Relaxed structures from a DFT study of Ru(CO)2 adsorbed on Ru(10-15)

They can include metastable forms and reference structures, such as a clean host or a free molecule. Learned potentials proposed many of the starting structures, and made any amorphous part.

A slab (C2O2Ru81), relaxed in rev-vdW-DF2 with the first 40 atoms held:
85
Lattice="12.5651 0 0 -1.1695 10.7792 0 0 0 25" pbc="T T F"
Ru 6.883 0.747 6
Ru 6.591 3.442 6
Ru 6.299 6.136 6
Ru 6.006 8.831 6
Ru 0.308 0.034 6.134
Ru 0.016 2.728 6.134
Ru -0.276 5.423 6.134
Ru -0.569 8.118 6.134
Ru 4.544 1.856 6.803
Ru 4.252 4.551 6.803
Ru 3.96 7.246 6.803
Ru 3.667 9.941 6.803
Ru 10.535 1.143 6.937
Ru 10.242 3.838 6.937
Ru 9.95 6.533 6.937
Ru 9.657 9.227 6.937
Ru 2.498 0.271 7.607
Ru 2.205 2.966 7.607
Ru 1.913 5.661 7.607
Ru 1.621 8.355 7.607
Ru 8.196 2.252 7.741
Ru 7.903 4.947 7.741
Ru 7.611 7.642 7.741
Ru 7.318 10.337 7.741
Ru 0.159 1.381 8.411
Ru -0.134 4.075 8.411
Ru -0.426 6.77 8.411
Ru -0.718 9.465 8.411
Ru 6.149 0.667 8.544
Ru 5.857 3.362 8.544
Ru 5.564 6.057 8.544
Ru 5.272 8.752 8.544
Ru 10.385 2.49 9.214
Ru 10.092 5.185 9.214
Ru 9.8 7.88 9.214
Ru 9.508 10.574 9.214
Ru 3.81 1.777 9.348
Ru 3.518 4.471 9.348
Ru 3.225 7.166 9.348
Ru 2.933 9.861 9.348
Ru 8.347 0.908 10.006
Ru 8.05 3.597 10.006
Ru 7.748 6.295 10.003
Ru 7.457 8.995 10.002
Ru 1.771 0.192 10.114
Ru 1.479 2.885 10.114
Ru 1.18 5.58 10.122
Ru 0.889 8.274 10.119
Ru 5.999 2.01 10.805
Ru 5.709 4.715 10.802
Ru 5.414 7.402 10.799
Ru 5.122 10.105 10.801
Ru 11.97 1.298 10.94
Ru 11.682 3.995 10.942
Ru 11.387 6.688 10.943
Ru 11.103 9.382 10.945
Ru 3.928 0.428 11.644
Ru 3.337 5.817 11.639
Ru 9.628 2.406 11.732
Ru 3.642 3.123 11.652
Ru 9.356 5.035 11.73
Ru 9.047 7.881 11.714
Ru 3.051 8.507 11.654
Ru 8.746 10.493 11.732
Ru 1.573 1.535 12.322
Ru 1.303 4.213 12.329
Ru 0.982 6.921 12.332
Ru 0.722 9.629 12.328
Ru 7.556 0.82 12.471
Ru 7.252 3.491 12.475
Ru 6.664 8.922 12.474
Ru 6.956 6.21 12.591
Ru 11.904 2.647 13.091
Ru 11.59 5.344 13.13
Ru 11.278 8.048 13.1
Ru 11.029 10.738 13.089
Ru 5.309 1.931 13.235
Ru 4.986 4.606 13.246
Ru 4.689 7.355 13.239
Ru 4.43 10.031 13.232
Ru 9.26 6.407 13.818
C 7.463 6.061 14.648
C 10.547 6.04 15.209
O 6.863 5.864 15.649
O 11.153 5.861 16.193

A slab (C2O2Ru81), relaxed in rev-vdW-DF2 with the first 40 atoms held:
85
Lattice="12.5651 0 0 -1.1695 10.7792 0 0 0 25" pbc="T T F"
Ru 6.883 0.747 6
Ru 6.591 3.442 6
Ru 6.299 6.136 6
Ru 6.006 8.831 6
Ru 0.308 0.034 6.134
Ru 0.016 2.728 6.134
Ru -0.276 5.423 6.134
Ru -0.569 8.118 6.134
Ru 4.544 1.856 6.803
Ru 4.252 4.551 6.803
Ru 3.96 7.246 6.803
Ru 3.667 9.941 6.803
Ru 10.535 1.143 6.937
Ru 10.242 3.838 6.937
Ru 9.95 6.533 6.937
Ru 9.657 9.227 6.937
Ru 2.498 0.271 7.607
Ru 2.205 2.966 7.607
Ru 1.913 5.661 7.607
Ru 1.621 8.355 7.607
Ru 8.196 2.252 7.741
Ru 7.903 4.947 7.741
Ru 7.611 7.642 7.741
Ru 7.318 10.337 7.741
Ru 0.159 1.381 8.411
Ru -0.134 4.075 8.411
Ru -0.426 6.77 8.411
Ru -0.718 9.465 8.411
Ru 6.149 0.667 8.544
Ru 5.857 3.362 8.544
Ru 5.564 6.057 8.544
Ru 5.272 8.752 8.544
Ru 10.385 2.49 9.214
Ru 10.092 5.185 9.214
Ru 9.8 7.88 9.214
Ru 9.508 10.574 9.214
Ru 3.81 1.777 9.348
Ru 3.518 4.471 9.348
Ru 3.225 7.166 9.348
Ru 2.933 9.861 9.348
Ru 8.348 0.903 10.006
Ru 8.042 3.594 10.001
Ru 7.749 6.293 10.003
Ru 7.465 8.992 10.006
Ru 1.771 0.193 10.114
Ru 1.479 2.885 10.114
Ru 1.18 5.582 10.122
Ru 0.888 8.276 10.12
Ru 5.999 2.009 10.802
Ru 5.706 4.713 10.802
Ru 5.418 7.402 10.801
Ru 5.122 10.104 10.803
Ru 11.97 1.3 10.941
Ru 11.685 3.997 10.946
Ru 11.387 6.689 10.943
Ru 11.098 9.383 10.941
Ru 3.929 0.428 11.644
Ru 3.64 3.125 11.649
Ru 3.34 5.816 11.637
Ru 9.623 2.406 11.731
Ru 9.357 5.023 11.713
Ru 9.049 7.867 11.731
Ru 3.05 8.505 11.659
Ru 8.75 10.495 11.734
Ru 1.574 1.535 12.322
Ru 1.304 4.217 12.331
Ru 0.981 6.925 12.332
Ru 0.72 9.633 12.326
Ru 7.554 0.823 12.471
Ru 7.252 3.497 12.474
Ru 6.664 8.929 12.474
Ru 6.957 6.207 12.59
Ru 11.903 2.656 13.089
Ru 11.573 5.339 13.1
Ru 11.294 8.048 13.129
Ru 11.027 10.747 13.091
Ru 5.31 1.933 13.233
Ru 4.989 4.604 13.242
Ru 4.688 7.353 13.244
Ru 4.429 10.032 13.233
Ru 9.25 6.507 13.822
C 7.418 6.463 14.647
C 10.403 7.166 15.22
O 6.789 6.526 15.648
O 10.948 7.49 16.202

A slab (C2O2Ru81), relaxed in rev-vdW-DF2 with the first 40 atoms held:
85
Lattice="12.5651 0 0 -1.1695 10.7792 0 0 0 25" pbc="T T F"
Ru 6.883 0.747 6
Ru 6.591 3.442 6
Ru 6.299 6.136 6
Ru 6.006 8.831 6
Ru 0.308 0.034 6.134
Ru 0.016 2.728 6.134
Ru -0.276 5.423 6.134
Ru -0.569 8.118 6.134
Ru 4.544 1.856 6.803
Ru 4.252 4.551 6.803
Ru 3.96 7.246 6.803
Ru 3.667 9.941 6.803
Ru 10.535 1.143 6.937
Ru 10.242 3.838 6.937
Ru 9.95 6.533 6.937
Ru 9.657 9.227 6.937
Ru 2.498 0.271 7.607
Ru 2.205 2.966 7.607
Ru 1.913 5.661 7.607
Ru 1.621 8.355 7.607
Ru 8.196 2.252 7.741
Ru 7.903 4.947 7.741
Ru 7.611 7.642 7.741
Ru 7.318 10.337 7.741
Ru 0.159 1.381 8.411
Ru -0.134 4.075 8.411
Ru -0.426 6.77 8.411
Ru -0.718 9.465 8.411
Ru 6.149 0.667 8.544
Ru 5.857 3.362 8.544
Ru 5.564 6.057 8.544
Ru 5.272 8.752 8.544
Ru 10.385 2.49 9.214
Ru 10.092 5.185 9.214
Ru 9.8 7.88 9.214
Ru 9.508 10.574 9.214
Ru 3.81 1.777 9.348
Ru 3.518 4.471 9.348
Ru 3.225 7.166 9.348
Ru 2.933 9.861 9.348
Ru 8.347 0.911 10.01
Ru 8.053 3.6 10.006
Ru 7.749 6.286 10.002
Ru 7.464 8.989 10.026
Ru 1.764 0.191 10.117
Ru 1.478 2.886 10.116
Ru 1.187 5.579 10.114
Ru 0.889 8.275 10.12
Ru 6 2.02 10.803
Ru 5.707 4.706 10.802
Ru 5.417 7.405 10.802
Ru 5.12 10.101 10.793
Ru 11.974 1.296 10.939
Ru 11.679 3.993 10.941
Ru 11.388 6.692 10.941
Ru 11.099 9.381 10.947
Ru 3.925 0.426 11.649
Ru 3.636 3.125 11.644
Ru 3.346 5.816 11.643
Ru 3.048 8.512 11.644
Ru 9.625 2.416 11.736
Ru 9.335 5.101 11.73
Ru 9.072 7.717 11.713
Ru 8.752 10.571 11.735
Ru 1.593 1.545 12.329
Ru 1.279 4.226 12.325
Ru 1.016 6.91 12.325
Ru 0.705 9.622 12.324
Ru 7.549 0.835 12.471
Ru 7.26 3.516 12.472
Ru 6.966 6.205 12.478
Ru 6.621 8.901 12.546
Ru 11.899 2.656 13.087
Ru 11.611 5.349 13.089
Ru 11.307 8.06 13.14
Ru 11.01 10.723 13.13
Ru 5.308 1.947 13.234
Ru 5.02 4.63 13.235
Ru 4.72 7.324 13.238
Ru 4.426 10.034 13.234
Ru 8.923 9.158 13.833
C 10.573 9.302 14.917
C 7.704 9.562 15.234
O 11.158 9.364 15.945
O 7.034 9.79 16.152

A slab (C2O2Ru81), relaxed in rev-vdW-DF2 with the first 40 atoms held:
85
Lattice="12.5651 0 0 -1.1695 10.7792 0 0 0 25" pbc="T T F"
Ru 6.883 0.747 6
Ru 6.591 3.442 6
Ru 6.299 6.136 6
Ru 6.006 8.831 6
Ru 0.308 0.034 6.134
Ru 0.016 2.728 6.134
Ru -0.276 5.423 6.134
Ru -0.569 8.118 6.134
Ru 4.544 1.856 6.803
Ru 4.252 4.551 6.803
Ru 3.96 7.246 6.803
Ru 3.667 9.941 6.803
Ru 10.535 1.143 6.937
Ru 10.242 3.838 6.937
Ru 9.95 6.533 6.937
Ru 9.657 9.227 6.937
Ru 2.498 0.271 7.607
Ru 2.205 2.966 7.607
Ru 1.913 5.661 7.607
Ru 1.621 8.355 7.607
Ru 8.196 2.252 7.741
Ru 7.903 4.947 7.741
Ru 7.611 7.642 7.741
Ru 7.318 10.337 7.741
Ru 0.159 1.381 8.411
Ru -0.134 4.075 8.411
Ru -0.426 6.77 8.411
Ru -0.718 9.465 8.411
Ru 6.149 0.667 8.544
Ru 5.857 3.362 8.544
Ru 5.564 6.057 8.544
Ru 5.272 8.752 8.544
Ru 10.385 2.49 9.214
Ru 10.092 5.185 9.214
Ru 9.8 7.88 9.214
Ru 9.508 10.574 9.214
Ru 3.81 1.777 9.348
Ru 3.518 4.471 9.348
Ru 3.225 7.166 9.348
Ru 2.933 9.861 9.348
Ru 8.348 0.903 10.006
Ru 8.042 3.594 10.002
Ru 7.749 6.294 10.003
Ru 7.465 8.992 10.006
Ru 1.771 0.193 10.114
Ru 1.479 2.885 10.113
Ru 1.18 5.582 10.122
Ru 0.888 8.276 10.12
Ru 5.999 2.009 10.802
Ru 5.706 4.713 10.802
Ru 5.418 7.401 10.801
Ru 5.122 10.104 10.804
Ru 11.97 1.3 10.941
Ru 11.685 3.997 10.946
Ru 11.387 6.689 10.943
Ru 11.098 9.383 10.941
Ru 3.929 0.428 11.644
Ru 3.64 3.125 11.649
Ru 3.34 5.816 11.637
Ru 9.623 2.406 11.731
Ru 9.357 5.022 11.713
Ru 9.049 7.867 11.731
Ru 3.05 8.505 11.658
Ru 8.75 10.494 11.733
Ru 1.573 1.535 12.322
Ru 1.304 4.217 12.331
Ru 0.982 6.925 12.332
Ru 0.72 9.633 12.326
Ru 7.554 0.823 12.471
Ru 7.252 3.497 12.474
Ru 6.663 8.929 12.474
Ru 6.957 6.208 12.591
Ru 11.903 2.656 13.09
Ru 11.573 5.339 13.1
Ru 11.295 8.048 13.13
Ru 11.027 10.747 13.091
Ru 5.31 1.932 13.233
Ru 4.989 4.604 13.243
Ru 4.688 7.353 13.244
Ru 4.429 10.032 13.234
Ru 9.25 6.507 13.82
C 7.421 6.452 14.649
C 10.414 7.167 15.21
O 6.794 6.506 15.652
O 10.962 7.489 16.192

A slab (C2O2Ru81), relaxed in rev-vdW-DF2 with the first 40 atoms held:
85
Lattice="12.5651 0 0 -1.1695 10.7792 0 0 0 25" pbc="T T F"
Ru 6.883 0.747 6
Ru 6.591 3.442 6
Ru 6.299 6.136 6
Ru 6.006 8.831 6
Ru 0.308 0.034 6.134
Ru 0.016 2.728 6.134
Ru -0.276 5.423 6.134
Ru -0.569 8.118 6.134
Ru 4.544 1.856 6.803
Ru 4.252 4.551 6.803
Ru 3.96 7.246 6.803
Ru 3.667 9.941 6.803
Ru 10.535 1.143 6.937
Ru 10.242 3.838 6.937
Ru 9.95 6.533 6.937
Ru 9.657 9.227 6.937
Ru 2.498 0.271 7.607
Ru 2.205 2.966 7.607
Ru 1.913 5.661 7.607
Ru 1.621 8.355 7.607
Ru 8.196 2.252 7.741
Ru 7.903 4.947 7.741
Ru 7.611 7.642 7.741
Ru 7.318 10.337 7.741
Ru 0.159 1.381 8.411
Ru -0.134 4.075 8.411
Ru -0.426 6.77 8.411
Ru -0.718 9.465 8.411
Ru 6.149 0.667 8.544
Ru 5.857 3.362 8.544
Ru 5.564 6.057 8.544
Ru 5.272 8.752 8.544
Ru 10.385 2.49 9.214
Ru 10.092 5.185 9.214
Ru 9.8 7.88 9.214
Ru 9.508 10.574 9.214
Ru 3.81 1.777 9.348
Ru 3.518 4.471 9.348
Ru 3.225 7.166 9.348
Ru 2.933 9.861 9.348
Ru 8.344 0.901 9.998
Ru 8.04 3.601 9.984
Ru 7.756 6.293 10.006
Ru 7.469 8.986 10.003
Ru 1.774 0.189 10.118
Ru 1.475 2.888 10.124
Ru 1.181 5.584 10.118
Ru 0.886 8.28 10.123
Ru 5.993 2.02 10.803
Ru 5.695 4.717 10.788
Ru 5.419 7.413 10.795
Ru 5.119 10.095 10.802
Ru 11.981 1.293 10.946
Ru 11.677 4.006 10.94
Ru 11.388 6.683 10.951
Ru 11.093 9.391 10.958
Ru 3.936 0.435 11.667
Ru 9.629 2.374 11.696
Ru 3.638 3.115 11.651
Ru 9.337 5.119 11.74
Ru 3.339 5.814 11.66
Ru 9.044 7.793 11.732
Ru 3.048 8.517 11.651
Ru 8.75 10.482 11.706
Ru 1.597 1.513 12.331
Ru 1.285 4.245 12.335
Ru 1.006 6.938 12.33
Ru 0.675 9.63 12.344
Ru 7.569 0.791 12.451
Ru 7.279 3.549 12.53
Ru 6.958 6.224 12.471
Ru 6.68 8.904 12.466
Ru 11.928 2.673 13.099
Ru 11.555 5.328 13.111
Ru 11.311 8.016 13.101
Ru 10.988 10.756 13.145
Ru 4.99 4.671 13.228
Ru 4.733 7.336 13.228
Ru 4.438 10 13.234
Ru 5.327 1.931 13.289
Ru 9.49 3.42 13.98
C 7.647 2.849 14.44
C 10.56 1.99 14.635
O 10.882 0.858 14.945
O 6.794 2.273 15.102

A slab (C2O2Ru81), relaxed in rev-vdW-DF2 with the first 40 atoms held:
85
Lattice="12.5651 0 0 -1.1695 10.7792 0 0 0 25" pbc="T T F"
Ru 6.883 0.747 6
Ru 6.591 3.442 6
Ru 6.299 6.136 6
Ru 6.006 8.831 6
Ru 0.308 0.034 6.134
Ru 0.016 2.728 6.134
Ru -0.276 5.423 6.134
Ru -0.569 8.118 6.134
Ru 4.544 1.856 6.803
Ru 4.252 4.551 6.803
Ru 3.96 7.246 6.803
Ru 3.667 9.941 6.803
Ru 10.535 1.143 6.937
Ru 10.242 3.838 6.937
Ru 9.95 6.533 6.937
Ru 9.657 9.227 6.937
Ru 2.498 0.271 7.607
Ru 2.205 2.966 7.607
Ru 1.913 5.661 7.607
Ru 1.621 8.355 7.607
Ru 8.196 2.252 7.741
Ru 7.903 4.947 7.741
Ru 7.611 7.642 7.741
Ru 7.318 10.337 7.741
Ru 0.159 1.381 8.411
Ru -0.134 4.075 8.411
Ru -0.426 6.77 8.411
Ru -0.718 9.465 8.411
Ru 6.149 0.667 8.544
Ru 5.857 3.362 8.544
Ru 5.564 6.057 8.544
Ru 5.272 8.752 8.544
Ru 10.385 2.49 9.214
Ru 10.092 5.185 9.214
Ru 9.8 7.88 9.214
Ru 9.508 10.574 9.214
Ru 3.81 1.777 9.348
Ru 3.518 4.471 9.348
Ru 3.225 7.166 9.348
Ru 2.933 9.861 9.348
Ru 8.352 0.906 10.009
Ru 8.051 3.602 10.01
Ru 7.757 6.295 9.998
Ru 7.467 8.988 10.01
Ru 1.771 0.191 10.114
Ru 1.479 2.886 10.115
Ru 1.177 5.577 10.117
Ru 0.886 8.278 10.115
Ru 6.001 2.009 10.802
Ru 5.71 4.71 10.799
Ru 5.416 7.404 10.8
Ru 5.124 10.106 10.8
Ru 11.967 1.298 10.939
Ru 11.679 3.988 10.926
Ru 11.4 6.69 10.947
Ru 11.094 9.388 10.925
Ru 3.927 0.43 11.64
Ru 3.636 3.118 11.645
Ru 3.336 5.814 11.629
Ru 9.628 2.419 11.734
Ru 3.047 8.511 11.65
Ru 8.754 10.481 11.735
Ru 9.36 5.038 11.762
Ru 9.053 7.866 11.762
Ru 1.569 1.534 12.322
Ru 1.306 4.217 12.33
Ru 1.013 6.926 12.321
Ru 0.724 9.629 12.326
Ru 7.553 0.821 12.471
Ru 7.244 3.488 12.477
Ru 6.654 8.929 12.476
Ru 6.93 6.206 12.61
Ru 11.899 2.649 13.086
Ru 11.618 5.372 13.135
Ru 11.326 8.027 13.135
Ru 11.024 10.742 13.087
Ru 5.304 1.932 13.232
Ru 4.967 4.589 13.236
Ru 4.665 7.365 13.236
Ru 4.425 10.031 13.23
Ru 9.252 6.457 13.834
C 7.28 6.233 14.55
C 11.066 6.649 14.783
O 6.969 6.189 15.692
O 11.405 6.686 15.926
